Relaxed structures from a DFT study of these cases:
- HfCl4 adsorbed on a full inhibitor layer of 3-hexyne (bound by hexyne + H* → C6H11*; 2.7 per nm²) on amorphous TiO2 with 4.1 OH per nm²
- the reaction O-H* + HfCl4 → O-HfCl3* + HCl at a full inhibitor layer of 3-hexyne (bound by hexyne + H* → C6H11*; 2.7 per nm²) on amorphous TiO2 with 4.1 OH per nm²
- the reaction HfCl4 → HfCl4* (between the inhibitors) at a full inhibitor layer of 3-hexyne (bound by hexyne + H* → C6H11*; 2.7 per nm²) on amorphous TiO2 with 4.1 OH per nm²
- the reaction O-[C6H11]* + HfCl4 → O-HfCl3* + [C6H11]Cl at a full inhibitor layer of 3-hexyne (bound by hexyne + H* → C6H11*; 2.7 per nm²) on amorphous TiO2 with 4.1 OH per nm²
- HfCl4 adsorbed on a full inhibitor layer of 3-hexyne (bound by hexyne + H* → C6H11*; 2.7 per nm²), less one molecule per cell, on amorphous TiO2 with 4.1 OH per nm²
- the reaction O-H* + HfCl4 → O-HfCl3* + HCl at a full inhibitor layer of 3-hexyne (bound by hexyne + H* → C6H11*; 2.7 per nm²), less one molecule per cell, on amorphous TiO2 with 4.1 OH per nm²
- the reaction O-[C6H11]* + HfCl4 → O-HfCl3* + [C6H11]Cl at a full inhibitor layer of 3-hexyne (bound by hexyne + H* → C6H11*; 2.7 per nm²), less one molecule per cell, on amorphous TiO2 with 4.1 OH per nm²

They can include metastable forms and reference structures, such as a clean host or a free molecule. Learned potentials proposed many of the starting structures, and made any amorphous part.

A slab (C18Cl4H36HfO75Ti36), relaxed in r2SCAN+rVV10 with the first 47 atoms held:
170
Lattice="13 0 0 -6.5 11.2583 0 0 0 30" pbc="T T F"
O 7.145 3.862 6
O -3.152 5.491 6.403
O 4.19 3.112 6.476
O 3.922 0.177 6.751
Ti 8.773 4.061 6.781
O -2.293 8.465 6.923
O 9.6 2.466 7.042
Ti 5.65 3.967 7.07
Ti -2.344 6.75 7.475
Ti 3.905 1.723 7.724
O 5.365 5.664 7.66
Ti -2.189 10.043 7.885
O -0.652 6.258 7.987
Ti 9.406 1.253 8.396
O 8.118 4.448 8.43
O 4.618 8.38 8.356
O 4.009 11.092 8.418
O 5.609 2.754 8.466
O 7.615 0.843 8.588
O 2.293 1.978 8.579
O -0.467 9.516 8.633
O -3.709 9.711 8.83
Ti 5.281 6.845 9.042
O 4.681 0.531 9.054
O -3.212 6.684 9.059
O 7.301 7.459 9.077
O 1.489 4.777 9.332
O 6.505 10.214 9.357
Ti 4.756 9.804 9.48
Ti 6.247 1.338 9.596
Ti 8.244 5.801 9.605
Ti 0.101 5.889 9.558
Ti -5.105 9.102 9.731
O 9.809 2.031 9.945
O 3.756 6.204 9.909
Ti 1.299 1.832 10.098
Ti 0.307 9.35 10.187
O 2.165 9.78 10.227
O -0.526 1.768 10.281
O 6.402 5.481 10.282
O 0.693 7.411 10.531
Ti 2.87 4.807 10.566
O -1.097 5.112 10.661
O 4.293 3.589 10.766
O 5.373 8.192 10.752
O -0.17 11.157 10.923
O 1.778 0.325 10.963
O 6.782 2.572 11.07
Ti 10.992 1.432 11.206
O 8.905 5.037 11.153
O 1.806 3.087 11.333
O -1.381 8.979 11.286
O 4.382 10.732 11.27
Ti 5.801 4.264 11.449
O -4.393 8.782 11.431
Ti -2.453 4.957 11.841
Ti 2.675 10.14 11.953
O 1.974 5.524 12.102
O 8.769 0.721 12.168
O 10.694 3.067 12.153
Ti 1.53 7.3 12.257
O 3.13 8.15 12.35
Ti -2.849 8.581 12.329
O 4.688 5.609 12.359
Ti 5.086 7.527 12.378
O 0.934 9.339 12.415
O -2.483 6.768 12.53
Ti -0.733 10.388 12.646
Ti 2.158 0.06 12.725
Ti 7.448 1.846 12.676
O -2.681 10.577 12.78
O 6.803 7.015 12.983
O 11.926 1.203 13.099
Ti 1.87 3.382 13.207
O 6.305 3.881 13.31
O 6.258 0.73 13.466
O 5.451 9 13.495
O 2.175 1.63 13.563
O -5.576 10.353 13.639
O -2.214 4.779 13.804
O 0.409 6.831 13.755
Ti -1.455 3.016 13.88
O 0.264 3.688 13.936
H 0.378 5.889 14.003
Ti 7.292 8.375 14.047
O -1.104 9.091 14.005
Ti 5.426 10.838 13.993
O 8.37 2.631 14.109
O -3.793 8.195 14.053
O 3.503 10.547 14.085
O 3.223 4.025 14.228
Ti 4.735 4.979 14.189
Ti -3.005 6.446 14.414
O 4.315 6.706 14.652
H 7.117 0.418 14.94
O 8.47 5.636 14.939
Ti 7.432 4.166 15.034
Ti -0.181 8.121 15.214
O 1.389 8.964 15.219
O 10.78 2.432 15.372
O 7.863 0.405 15.57
H 1.662 0.821 15.661
O 5.834 4.694 15.651
O -1.787 6.925 15.656
O 6.705 8.026 15.702
Ti 2.712 10.111 15.699
O 5.857 11.157 15.687
Ti 9.05 1.924 15.796
Ti 4.992 7.539 16.156
O 3.924 8.99 16.422
O 8.111 3.234 16.516
H 0.194 2.729 16.553
C 1.321 0.865 16.695
Cl 0.779 6.152 16.727
C -6.387 11.245 16.823
H -1.171 11.197 16.814
O 9.785 0.426 16.873
H 1.918 2.946 16.852
O -0.631 8.754 17.024
C 1.053 2.321 17.086
H 10.711 0.446 17.159
H 2.122 0.45 17.31
O 4.95 6.606 17.662
C 0.046 9.741 17.735
Hf -1.506 6.819 17.767
C -0.713 11.027 17.795
Cl -2.157 4.56 17.944
H 5.334 9.972 17.871
C 6.222 10.595 17.93
H 6.484 0.59 17.968
H 3.424 4.555 18.019
Cl -3.649 7.799 18.017
H 0.842 2.411 18.154
H 1.602 8.449 18.191
H 7.249 5.905 18.347
C 1.229 9.464 18.305
C 5.214 5.554 18.49
H -2.527 10.233 18.704
C 6.485 5.273 18.795
H 4.173 0.726 18.876
C 3.962 4.862 18.924
C -1.8 11.027 18.875
H 3.024 10.346 19.027
H 7.555 3.476 19.087
H 1.234 0.1 19.24
H 8.117 0.109 19.219
H 2.82 6.679 19.228
C 1.96 10.333 19.28
C -6.089 10.641 19.252
H 4.216 3.953 19.471
H 7.357 9.659 19.45
C 6.98 4.189 19.691
C 3.054 5.759 19.766
Cl -0.647 7.173 19.928
H -1.363 10.877 19.863
H 2.109 5.262 19.991
H 6.15 3.632 20.132
H 11.98 0.703 20.219
H 8.75 5.251 20.361
H 5.136 10.243 20.439
C 5.937 10.983 20.381
H 3.538 6.027 20.707
C 1.808 9.812 20.713
C 7.89 4.738 20.793
H 2.156 8.78 20.792
H 0.764 9.827 21.028
H 6.447 10.999 21.345
H 8.262 3.933 21.429
H 7.355 5.452 21.421
H 2.391 10.424 21.405
